Relaxed structures: P3121 BeF2(10-11) on P42/mnm SnO2(100)

2 cells of BeF2(10-11) on 4 of SnO2(100), with [1-210] along [010]; the film is strained by +3.0% and −1.0% in the plane and −0.5% along its normal. The learned potential PET-MAD placed the film on the substrate, for up to three pairs of terminations. DFT then relaxed up to 6 Å on each side of the interface, with the rest of the substrate held and the rest of the film rigid, and the same atoms of each slab alone.

The interface (36 Be, 72 F, 64 O and 32 Sn atoms), relaxed in r2SCAN+rVV10:
204
Lattice="0 4.7519 0 -12.8193 0 0 0 0 51.2" pbc="T T F"
O -9.615 1.725 6.823
O -6.411 1.725 6.823
O -3.206 1.725 6.823
O -0.001 1.725 6.823
Sn -11.218 2.321 7.857
Sn -8.013 2.321 7.857
Sn -4.808 2.321 7.857
Sn -1.603 2.321 7.857
O -9.614 3.425 8.716
O -6.41 3.425 8.716
O -3.205 3.425 8.716
O 0 3.425 8.716
O -11.218 0.973 9.374
O -8.013 0.973 9.374
O -4.809 0.973 9.374
O -1.604 0.973 9.374
Sn -9.616 0.005 10.259
Sn -6.411 0.005 10.259
Sn -3.206 0.005 10.259
Sn -0.001 0.005 10.259
O -11.218 3.822 11.167
O -8.013 3.822 11.167
O -4.809 3.822 11.167
O -1.604 3.822 11.167
O -9.614 1.451 11.718
O -6.41 1.451 11.718
O -3.205 1.451 11.718
O 0 1.451 11.718
Sn -11.217 2.376 12.631
Sn -8.012 2.376 12.631
Sn -4.807 2.376 12.631
Sn -1.602 2.376 12.631
O -9.614 3.3 13.555
O -6.41 3.3 13.555
O -3.205 3.3 13.555
O 0 3.3 13.555
O -11.217 0.923 14.083
O -8.012 0.923 14.083
O -4.807 0.923 14.083
O -1.602 0.923 14.083
Sn -9.614 0 15.007
Sn -6.41 0 15.007
Sn -3.205 0 15.007
Sn 0 0 15.007
O -11.217 3.828 15.931
O -8.012 3.828 15.931
O -4.807 3.828 15.931
O -1.602 3.828 15.931
O -9.614 1.452 16.459
O -6.41 1.452 16.459
O -3.205 1.452 16.459
O 0 1.452 16.459
Sn -11.217 2.376 17.383
Sn -8.012 2.376 17.383
Sn -4.807 2.376 17.383
Sn -1.602 2.376 17.383
O -9.614 3.3 18.306
O -6.41 3.3 18.306
O -3.205 3.3 18.306
O 0 3.3 18.306
O -11.217 0.923 18.835
O -8.012 0.923 18.835
O -4.807 0.923 18.835
O -1.602 0.923 18.835
Sn -9.614 0 19.759
Sn -6.41 0 19.759
Sn -3.205 0 19.759
Sn 0 0 19.759
O -1.616 3.821 20.644
O -11.215 3.811 20.663
O -8.005 3.801 20.652
O -4.801 3.829 20.676
O -12.809 1.428 21.235
O -6.402 1.423 21.247
O -3.222 1.46 21.214
O -9.618 1.409 21.253
Sn -8.009 2.337 22.127
Sn -1.626 2.383 22.096
Sn -11.21 2.407 22.157
Sn -4.789 2.419 22.152
O -0.064 3.369 22.923
O -6.427 3.338 22.984
O -9.554 3.37 22.959
O -3.173 3.37 23.094
O -4.834 1.043 23.63
O -1.598 1.002 23.606
O -11.19 1.08 23.698
O -8.018 1.006 23.786
Sn -12.796 4.723 24.398
Sn -6.386 4.665 24.48
Sn -3.216 0.101 24.599
Sn -9.632 4.637 24.567
O -11.287 3.66 25.074
O -7.954 3.765 25.456
O -4.81 4.024 25.485
O -1.502 4.365 25.708
F -3.233 1.79 25.931
F -9.966 0.641 26.507
Be -7.778 3.188 26.957
F -7.388 1.656 27.13
Be -1.317 0.038 27.269
F -0.167 1.176 27.41
F -5.037 1.129 27.507
Be -3.611 1.665 27.465
F -11.446 3.328 27.482
F -6.64 4.002 27.627
Be -10.295 4.337 27.661
F -9.045 3.434 27.8
F -2.587 0.604 27.939
Be -6.422 0.738 27.987
F -1.004 3.502 28.05
Be -12.609 2.562 28.109
F -3.615 2.799 28.528
F -10.552 0.398 28.939
F -6.498 0.803 29.522
F -12.193 2.484 29.583
Be -3.759 2.907 30.085
F -1.12 1.012 30.414
F -7.575 3.407 30.379
Be -10.286 0.369 30.467
F -5.117 3.571 30.474
F -2.664 3.844 30.62
Be -6.42 4.418 30.596
F -9.089 1.329 30.714
F -3.559 1.504 30.78
Be -12.672 1.771 30.838
F -9.985 3.681 30.913
Be -2.386 0.514 31.129
Be -8.757 2.78 31.143
F -11.542 0.807 31.255
F -6.564 0.391 31.967
F -0.154 2.767 31.967
F -2.013 0.4 32.647
F -8.423 2.776 32.647
Be -6.267 0.413 33.489
F -9.918 0.968 33.526
Be -12.677 2.789 33.489
F -3.509 3.344 33.526
F -5.067 1.362 33.755
F -11.476 3.738 33.755
Be -8.712 1.879 33.87
Be -2.302 4.255 33.87
F -12.369 1.358 33.987
F -5.96 3.734 33.987
F -7.509 0.968 34.215
F -1.099 3.344 34.215
Be -11.164 0.418 34.254
Be -4.755 2.794 34.254
F -2.595 0.391 35.096
F -9.005 2.767 35.096
F -10.864 0.4 35.776
F -4.454 2.776 35.776
Be -2.299 0.413 36.617
Be -8.708 2.789 36.617
F -5.95 0.968 36.655
F -12.359 3.344 36.655
F -1.098 1.362 36.884
F -7.508 3.738 36.884
Be -4.744 1.879 36.998
Be -11.153 4.255 36.998
F -8.401 1.358 37.116
F -1.991 3.734 37.116
F -3.541 0.968 37.344
F -9.95 3.344 37.344
Be -7.196 0.418 37.382
Be -0.786 2.794 37.382
F -11.446 0.391 38.225
F -5.037 2.767 38.225
F -6.896 0.4 38.905
F -0.486 2.776 38.905
Be -11.12 0.438 39.736
F -1.95 0.935 39.698
Be -4.71 2.814 39.736
F -8.36 3.311 39.698
F -9.952 1.409 39.957
F -3.542 3.785 39.957
Be -0.796 1.864 40.106
Be -7.206 4.24 40.106
F -4.374 1.409 40.282
F -10.783 3.785 40.282
Be -3.174 0.432 40.503
F -12.379 0.98 40.504
Be -9.583 2.808 40.503
F -5.97 3.356 40.504
F -7.585 0.331 41.338
F -1.175 2.706 41.338
F -2.781 0.382 41.977
F -9.191 2.758 41.977
Be -7.237 0.493 42.842
F -10.68 0.926 42.778
Be -0.828 2.869 42.842
F -4.27 3.302 42.778
F -6.012 1.467 42.893
F -12.422 3.843 42.893
Be -12.053 0.512 43.032
Be -5.643 2.888 43.032
Be -9.581 2.006 43.326
Be -3.172 4.381 43.326
F -0.303 1.492 43.372
F -6.713 3.868 43.372
F -8.361 1.068 43.653
F -1.952 3.444 43.653
F -3.68 0.476 44.362
F -10.09 2.853 44.362

The strained slab of P3121 BeF2(10-11) alone (36 Be and 72 F atoms), relaxed in r2SCAN+rVV10:
108
Lattice="0 4.7519 0 -12.8193 0 0 0 0 32" pbc="T T F"
F -9.732 0.484 7.095
F -3.321 2.86 7.096
F -5.09 1.072 7.791
F -11.5 3.448 7.791
F -0.316 1.465 8.078
Be -3.857 2.007 8.109
F -6.725 3.842 8.078
Be -10.267 4.383 8.108
Be -1.401 0.491 8.384
Be -7.811 2.867 8.383
Be -6.212 0.48 8.595
F -7.447 1.448 8.561
Be -12.622 2.856 8.595
F -1.038 3.823 8.561
F -2.765 0.922 8.667
F -9.175 3.298 8.666
F -10.668 0.379 9.463
F -4.258 2.755 9.463
F -5.857 0.323 10.101
F -12.267 2.698 10.1
Be -10.272 0.415 10.934
F -1.067 0.968 10.929
Be -3.862 2.791 10.934
F -7.476 3.344 10.93
F -9.067 1.385 11.171
F -2.657 3.761 11.172
Be -12.65 1.851 11.327
Be -6.24 4.227 11.327
F -3.499 1.385 11.471
F -9.909 3.761 11.471
Be -2.323 0.423 11.695
F -11.494 0.925 11.741
Be -8.733 2.799 11.695
F -5.084 3.301 11.741
F -6.553 0.382 12.532
F -0.143 2.758 12.532
F -2.002 0.391 13.212
F -8.412 2.767 13.212
Be -6.257 0.405 14.053
F -9.908 0.959 14.091
Be -12.666 2.781 14.053
F -3.498 3.335 14.091
F -5.056 1.353 14.32
F -11.466 3.729 14.32
Be -8.701 1.87 14.434
Be -2.292 4.246 14.434
F -12.359 1.349 14.552
F -5.949 3.725 14.552
Be -11.154 0.409 14.818
F -7.498 0.96 14.78
Be -4.744 2.785 14.818
F -1.089 3.336 14.78
F -2.585 0.382 15.661
F -8.994 2.758 15.661
F -10.853 0.391 16.34
F -4.444 2.767 16.34
Be -2.288 0.405 17.182
F -5.939 0.959 17.22
Be -8.698 2.781 17.182
F -12.349 3.335 17.22
F -1.088 1.353 17.448
F -7.497 3.729 17.448
Be -4.733 1.87 17.563
Be -11.143 4.246 17.563
F -8.39 1.349 17.681
F -1.981 3.725 17.681
Be -7.185 0.409 17.947
F -3.53 0.96 17.909
Be -0.775 2.785 17.947
F -9.94 3.336 17.909
F -11.436 0.382 18.789
F -5.026 2.758 18.789
F -6.885 0.391 19.469
F -0.475 2.767 19.469
Be -11.109 0.429 20.3
F -1.939 0.927 20.263
Be -4.7 2.805 20.3
F -8.349 3.303 20.263
F -9.941 1.4 20.521
F -3.532 3.776 20.521
Be -0.786 1.855 20.671
Be -7.195 4.231 20.671
F -4.363 1.4 20.847
F -10.773 3.776 20.847
Be -3.163 0.424 21.067
F -12.368 0.971 21.069
Be -9.573 2.8 21.067
F -5.959 3.347 21.069
F -7.574 0.322 21.903
F -1.164 2.698 21.903
F -2.77 0.373 22.541
F -9.18 2.749 22.541
F -10.669 0.917 23.342
F -4.26 3.293 23.342
Be -7.226 0.484 23.407
Be -0.817 2.86 23.407
F -6.002 1.459 23.458
F -12.411 3.835 23.458
Be -12.043 0.503 23.597
Be -5.633 2.879 23.597
F -0.293 1.484 23.936
Be -9.571 1.997 23.891
F -6.702 3.86 23.936
Be -3.161 4.373 23.891
F -8.351 1.059 24.218
F -1.941 3.435 24.218
F -3.67 0.468 24.927
F -10.079 2.844 24.927
